Relaxed structures: Pnma Cr3C2(100) on Cmcm CrB(010)

1 cell of Cr3C2(100) on 4 of CrB(010), with [010] along [001]; the film is strained by +3.9% and +2.1% in the plane and −2.3% along its normal. The learned potential PET-MAD placed the film on the substrate, for up to three pairs of terminations. DFT then relaxed up to 6 Å on each side of the interface, with the rest of the substrate held and the rest of the film rigid, and the same atoms of each slab alone.

The interface (24 B, 16 C and 48 Cr atoms), relaxed in r2SCAN+rVV10:
88
Lattice="2.8986 0 0 0 11.6187 0 0 0 34.56" pbc="T T F"
Cr 2.173 2.903 6.726
Cr 2.173 5.808 6.726
Cr 2.173 8.712 6.726
Cr 2.173 11.617 6.726
B 0.725 1.45 7.156
B 0.725 4.355 7.156
B 0.725 7.259 7.156
B 0.725 10.164 7.156
B 2.174 1.452 8.241
B 2.174 4.357 8.241
B 2.174 7.261 8.241
B 2.174 10.166 8.241
Cr 0.726 0.002 8.887
Cr 0.726 2.907 8.887
Cr 0.726 5.811 8.887
Cr 0.726 8.716 8.887
Cr 2.175 1.453 10.491
Cr 2.175 4.357 10.491
Cr 2.175 7.262 10.491
Cr 2.175 10.167 10.491
B 0.725 0 11.114
B 0.725 2.905 11.114
B 0.725 5.809 11.114
B 0.725 8.714 11.114
B 2.174 0 12.13
B 2.174 2.905 12.13
B 2.174 5.809 12.13
B 2.174 8.714 12.13
Cr 0.725 4.363 12.733
Cr 0.725 1.441 12.758
Cr 0.725 7.273 12.766
Cr 0.725 10.161 12.78
Cr 2.174 2.893 14.342
Cr 2.174 5.85 14.348
Cr 2.174 8.723 14.427
Cr 2.174 11.576 14.405
B 0.725 4.395 14.919
B 0.725 1.417 15.006
B 0.725 7.288 15.056
B 0.725 10.136 15.1
B 2.174 4.39 15.943
B 2.174 1.435 16.041
B 2.174 7.269 16.074
B 2.174 10.133 16.157
Cr 0.725 2.951 16.5
Cr 0.725 5.795 16.599
Cr 0.724 11.6 16.666
Cr 0.724 8.671 16.765
Cr 2.173 4.434 18.168
Cr 2.173 10.124 18.443
Cr 0.723 2.049 18.458
C 0.723 11.597 18.685
Cr 0.723 6.621 18.89
C 0.723 8.671 18.939
C 2.172 2.776 19.505
Cr 2.172 0.665 19.886
C 2.172 5.822 19.93
Cr 0.723 4.205 19.986
Cr 2.172 8.172 20.317
Cr 0.723 10.251 20.582
C 0.723 1.085 21.396
Cr 2.173 2.599 21.469
Cr 0.724 5.99 21.614
C 0.724 3.938 21.987
C 2.172 9.714 21.951
Cr 2.172 0.141 22.354
Cr 0.723 8.393 22.503
C 2.173 6.841 22.655
Cr 2.173 4.484 23.231
Cr 0.723 2.166 23.395
C 0.723 11.523 23.929
Cr 2.17 9.942 23.987
Cr 0.723 6.524 24.239
C 0.723 8.582 24.546
C 2.174 2.713 24.766
Cr 2.174 0.705 25.05
Cr 0.724 4.092 25.221
C 2.173 5.621 25.277
Cr 2.174 7.968 25.88
Cr 0.723 10.17 26.01
C 0.723 1.019 26.756
Cr 2.173 2.644 26.774
Cr 0.727 5.933 26.875
C 0.718 3.945 27.135
C 2.173 9.636 27.269
Cr 2.172 11.608 27.411
C 2.174 6.952 27.705
Cr 0.724 8.331 27.847

The strained slab of Pnma Cr3C2(100) alone (16 C and 24 Cr atoms), relaxed in r2SCAN+rVV10:
40
Lattice="2.8986 0 0 0 11.6187 0 0 0 23.04" pbc="T T F"
Cr 2.17 4.535 6.722
Cr 0.723 2.209 6.755
Cr 2.172 10.03 7.193
C 0.722 11.461 7.269
Cr 0.722 6.657 7.517
C 0.722 8.671 7.742
C 2.172 2.79 7.909
Cr 2.171 0.773 8.2
Cr 0.722 4.215 8.411
C 2.171 5.835 8.493
Cr 2.171 8.129 9.016
Cr 0.722 10.293 9.147
C 0.722 1.069 9.837
Cr 2.172 2.59 9.936
Cr 0.723 5.976 10.14
C 0.723 3.932 10.465
C 2.171 9.752 10.496
Cr 2.171 0.175 10.84
Cr 0.722 8.411 11.057
C 2.172 6.862 11.167
Cr 2.172 4.509 11.743
Cr 0.723 2.191 11.906
C 0.722 11.548 12.44
Cr 2.169 9.968 12.498
Cr 0.722 6.549 12.751
C 0.722 8.607 13.057
C 2.173 2.739 13.277
Cr 2.173 0.73 13.562
Cr 0.723 4.118 13.733
C 2.172 5.647 13.788
Cr 2.173 7.994 14.391
Cr 0.722 10.196 14.522
C 0.722 1.044 15.267
Cr 2.172 2.67 15.286
Cr 0.726 5.959 15.386
C 0.717 3.971 15.646
C 2.172 9.661 15.781
Cr 2.171 0.015 15.923
C 2.173 6.978 16.217
Cr 0.723 8.357 16.359

The interface (24 B, 16 C and 48 Cr atoms), relaxed in r2SCAN+rVV10:
88
Lattice="2.8986 0 0 0 11.6187 0 0 0 34.56" pbc="T T F"
Cr 2.173 2.903 6.772
Cr 2.173 5.808 6.772
Cr 2.173 8.712 6.772
Cr 2.173 11.617 6.772
B 0.725 1.45 7.202
B 0.725 4.355 7.202
B 0.725 7.259 7.202
B 0.725 10.164 7.202
B 2.174 1.452 8.287
B 2.174 4.357 8.287
B 2.174 7.261 8.287
B 2.174 10.166 8.287
Cr 0.726 0.002 8.934
Cr 0.726 2.907 8.934
Cr 0.726 5.811 8.934
Cr 0.726 8.716 8.934
Cr 2.175 1.453 10.537
Cr 2.175 4.357 10.537
Cr 2.175 7.262 10.537
Cr 2.175 10.167 10.537
B 0.725 0 11.16
B 0.725 2.905 11.16
B 0.725 5.809 11.16
B 0.725 8.714 11.16
B 2.174 0 12.177
B 2.174 2.905 12.177
B 2.174 5.809 12.177
B 2.174 8.714 12.177
Cr 0.725 1.448 12.813
Cr 0.725 4.351 12.802
Cr 0.725 7.266 12.795
Cr 0.725 10.176 12.818
Cr 2.175 2.88 14.416
Cr 2.174 5.803 14.408
Cr 2.174 8.755 14.409
Cr 2.174 0.005 14.456
B 0.725 7.275 15.007
B 0.725 1.412 15.114
B 0.725 4.339 15.056
B 0.725 10.228 15.112
B 2.174 7.261 16.024
B 2.175 1.44 16.113
B 2.175 4.336 16.105
B 2.174 10.219 16.116
Cr 0.726 2.88 16.627
Cr 0.724 5.822 16.628
Cr 0.724 8.727 16.6
Cr 0.725 0.045 16.963
Cr 2.172 7.275 18.193
Cr 0.719 3.988 18.522
C 0.723 8.641 18.488
C 2.172 0.268 18.574
C 0.722 5.943 18.688
Cr 2.172 9.838 18.891
Cr 0.722 1.577 19.147
C 2.169 3.166 19.474
Cr 2.171 5.445 20.028
Cr 0.722 7.78 20.229
Cr 2.172 0.043 20.593
C 0.723 10.146 20.596
Cr 0.722 3.372 21.047
C 0.722 1.34 21.208
C 2.171 7.161 21.438
Cr 2.171 9.265 21.687
Cr 0.721 5.826 21.992
C 2.171 4.281 22.075
Cr 2.172 1.863 22.579
Cr 0.723 11.265 22.697
C 0.723 8.958 23.264
Cr 2.169 7.403 23.41
Cr 0.722 4.018 23.646
C 2.173 0.223 24.041
C 0.721 6.069 23.971
Cr 2.173 9.79 24.357
Cr 0.722 1.602 24.568
C 2.171 3.115 24.674
Cr 2.171 5.494 25.331
Cr 0.721 7.732 25.504
C 0.722 10.024 25.986
Cr 2.171 11.597 26.059
Cr 0.721 3.433 26.322
C 0.722 1.413 26.543
C 2.171 7.174 26.738
Cr 2.173 9.22 26.996
C 2.17 4.373 27.226
Cr 0.724 5.832 27.268
Cr 2.171 1.872 27.772
Cr 0.716 11.358 27.799

The strained slab of Pnma Cr3C2(100) alone (16 C and 24 Cr atoms), relaxed in r2SCAN+rVV10:
40
Lattice="2.8986 0 0 0 11.6187 0 0 0 23.04" pbc="T T F"
Cr 2.172 7.445 6.676
C 0.723 8.803 6.833
Cr 0.722 4.206 7.054
C 0.722 6.138 7.309
C 2.172 0.211 7.42
C 2.172 3.138 7.677
Cr 2.172 9.824 7.686
Cr 0.723 1.6 7.761
Cr 2.171 5.597 8.575
Cr 0.722 7.744 8.651
Cr 2.172 0.117 9.298
C 0.723 10.213 9.265
Cr 0.722 3.473 9.522
C 0.723 1.473 9.774
C 2.171 7.211 9.995
Cr 2.172 9.267 10.261
C 2.171 4.299 10.551
Cr 0.722 5.873 10.55
Cr 2.172 2 11.156
Cr 0.723 11.285 11.302
C 0.723 8.98 11.824
Cr 2.169 7.426 11.97
Cr 0.723 4.04 12.206
C 0.722 6.091 12.531
C 2.173 0.245 12.601
Cr 2.174 9.812 12.918
Cr 0.723 1.624 13.128
C 2.172 3.138 13.234
Cr 2.172 5.517 13.891
Cr 0.721 7.754 14.064
C 0.723 10.046 14.547
Cr 2.171 0 14.619
Cr 0.722 3.455 14.882
C 0.723 1.436 15.103
C 2.171 7.197 15.298
Cr 2.173 9.243 15.556
C 2.171 4.395 15.786
Cr 0.724 5.855 15.828
Cr 2.172 1.894 16.332
Cr 0.716 11.38 16.359

The interface (24 B, 16 C and 48 Cr atoms), relaxed in r2SCAN+rVV10:
88
Lattice="2.8986 0 0 0 11.6187 0 0 0 34.56" pbc="T T F"
Cr 2.173 2.903 6.761
Cr 2.173 5.808 6.761
Cr 2.173 8.712 6.761
Cr 2.173 11.617 6.761
B 0.725 1.45 7.191
B 0.725 4.355 7.191
B 0.725 7.259 7.191
B 0.725 10.164 7.191
B 2.174 1.452 8.276
B 2.174 4.357 8.276
B 2.174 7.261 8.276
B 2.174 10.166 8.276
Cr 0.726 0.002 8.922
Cr 0.726 2.907 8.922
Cr 0.726 5.811 8.922
Cr 0.726 8.716 8.922
Cr 2.175 1.453 10.526
Cr 2.175 4.357 10.526
Cr 2.175 7.262 10.526
Cr 2.175 10.167 10.526
B 0.725 0 11.149
B 0.725 2.905 11.149
B 0.725 5.809 11.149
B 0.725 8.714 11.149
B 2.174 0 12.165
B 2.174 2.905 12.165
B 2.174 5.809 12.165
B 2.174 8.714 12.165
Cr 0.728 1.45 12.794
Cr 0.731 4.359 12.778
Cr 0.728 7.266 12.797
Cr 0.719 10.165 12.804
Cr 2.157 0.001 14.426
Cr 2.2 2.904 14.395
Cr 2.188 5.819 14.397
Cr 2.132 8.693 14.433
B 0.76 4.371 14.999
B 0.735 1.466 15.059
B 0.707 7.239 15.08
B 0.669 10.153 15.068
B 2.231 4.379 16.01
B 2.188 1.502 16.086
B 2.149 7.199 16.12
B 2.095 10.146 16.081
Cr 0.806 2.973 16.621
Cr 0.634 0.017 16.678
Cr 0.75 5.765 16.663
Cr 0.612 8.67 16.693
Cr 2.587 1.915 18.308
Cr 1.725 10.007 18.294
Cr 2.665 6.846 18.467
C 0.106 11.471 18.577
C 1.22 3.142 18.765
C 0.19 8.725 18.847
Cr 2.781 4.382 19.323
C 1.263 5.958 19.456
Cr 1.493 0.529 19.697
Cr 1.465 8.07 20.187
Cr 0.061 10.231 20.334
Cr 1.419 2.787 20.816
C 0.01 1.292 21.049
Cr 2.897 6.072 21.164
C 2.87 4.083 21.397
C 1.487 9.771 21.643
Cr 1.466 0.266 22.016
C 1.451 6.894 22.234
Cr 0.014 8.432 22.172
Cr 1.451 4.541 22.84
Cr 0.002 2.251 22.954
C 0.001 11.579 23.543
Cr 1.447 9.99 23.591
Cr 0.002 6.586 23.816
C 2.898 8.642 24.143
C 1.452 2.756 24.38
Cr 1.452 0.752 24.636
Cr 0.002 4.134 24.835
C 1.451 5.638 24.808
Cr 1.451 8.059 25.506
Cr 2.898 10.226 25.61
C 0 1.206 26.433
Cr 1.452 2.674 26.389
Cr 0.003 6.066 26.366
C 2.898 4.063 26.947
C 1.45 9.698 26.873
Cr 1.449 0.084 26.968
C 1.451 6.942 27.39
Cr 0.003 8.41 27.444
Cr 1.448 5.003 27.85

The strained slab of Pnma Cr3C2(100) alone (16 C and 24 Cr atoms), relaxed in r2SCAN+rVV10:
40
Lattice="2.8986 0 0 0 11.6187 0 0 0 23.04" pbc="T T F"
Cr 1.43 9.861 6.725
C 2.88 11.25 6.856
Cr 2.88 6.783 7.053
Cr 2.88 1.949 7.275
C 1.431 3.236 7.298
C 2.879 8.623 7.4
Cr 2.88 4.398 7.896
Cr 1.43 0.324 8.005
C 1.43 5.947 7.971
Cr 1.43 8.037 8.642
Cr 2.879 10.106 8.762
Cr 1.431 2.666 9.284
C 2.88 1.185 9.365
Cr 2.88 6.012 9.692
C 2.88 4.015 9.897
C 1.43 9.697 10.105
Cr 1.43 0.175 10.407
C 1.43 6.844 10.722
Cr 2.879 8.378 10.652
Cr 1.431 4.471 11.3
Cr 2.881 2.181 11.415
C 2.88 11.509 12.004
Cr 1.427 9.92 12.052
Cr 2.88 6.516 12.277
C 2.878 8.572 12.604
C 1.432 2.686 12.841
Cr 1.432 0.682 13.096
Cr 2.881 4.065 13.296
C 1.431 5.569 13.269
Cr 1.431 7.99 13.966
Cr 2.878 10.157 14.07
Cr 2.881 5.996 14.826
C 2.879 1.137 14.894
Cr 1.432 2.605 14.85
C 1.43 9.629 15.334
Cr 1.429 0.015 15.428
C 2.878 3.993 15.408
C 1.431 6.873 15.851
Cr 2.882 8.341 15.905
Cr 1.429 4.934 16.311
